Relaxed crystal structures

Tl3GaSb4 (P-43m), relaxed in r2SCAN+rVV10:
{"group": "P-43m", "cell": {"a": 6.511}, "sites": [["Ga", "1a", 0, 0, 0], ["Tl", "3c", 0, 0.5, 0.5], ["Sb", "4e", 0.2379, 0.2379, 0.2379]]}

InGaBiSb (R3m), relaxed in r2SCAN+rVV10:
{"group": "R3m", "cell": {"a": 4.524, "c": 22.38}, "sites": [["Ga", "3a", 0, 0, 0], ["Bi", "3a", 0, 0, 0.1219], ["In", "3a", 0, 0, 0.5051], ["Sb", "3a", 0, 0, 0.6313]]}

Tl3GaSb4 (P-43m), relaxed in r2SCAN:
{"group": "P-43m", "cell": {"a": 6.552}, "sites": [["Ga", "1a", 0, 0, 0], ["Tl", "3c", 0, 0.5, 0.5], ["Sb", "4e", 0.2378, 0.2378, 0.2378]]}

Tl3GaSb4 (I-43m), relaxed in r2SCAN+rVV10:
{"group": "I-43m", "cell": {"a": 7.628}, "sites": [["Ga", "2a", 0, 0, 0], ["Tl", "6b", 0, 0.5, 0.5], ["Sb", "8c", 0.2055, 0.2055, 0.2055]]}

Tl3GaSb4 (Cm), relaxed in r2SCAN+rVV10:
{"group": "Cm", "cell": {"a": 15.405, "b": 4.303, "c": 7.735, "beta": 102.17}, "sites": [["Ga", "2a", 0, 0, 0], ["Sb", "2a", 0.5339, 0, 0.2141], ["Sb", "2a", 0.0944, 0, 0.7496], ["Sb", "2a", 0.266, 0, 0.9667], ["Sb", "2a", 0.8348, 0, 0.7818], ["Tl", "2a", 0.1908, 0, 0.4089], ["Tl", "2a", 0.8641, 0, 0.2876], ["Tl", "2a", 0.4684, 0, 0.5869]]}

Tl3GaSb4 (Pm), relaxed in r2SCAN+rVV10:
{"group": "Pm", "cell": {"a": 7.25, "b": 4.494, "c": 7.632, "beta": 106.99}, "sites": [["Tl", "1a", 0, 0, 0], ["Tl", "1a", 0.492, 0, 0.1265], ["Tl", "1b", 0.2085, 0.5, 0.7963], ["Ga", "1b", 0.887, 0.5, 0.3495], ["Sb", "1a", 0.4568, 0, 0.6038], ["Sb", "1a", 0.8372, 0, 0.5403], ["Sb", "1b", 0.2735, 0.5, 0.3605], ["Sb", "1b", 0.715, 0.5, -0.0171]]}
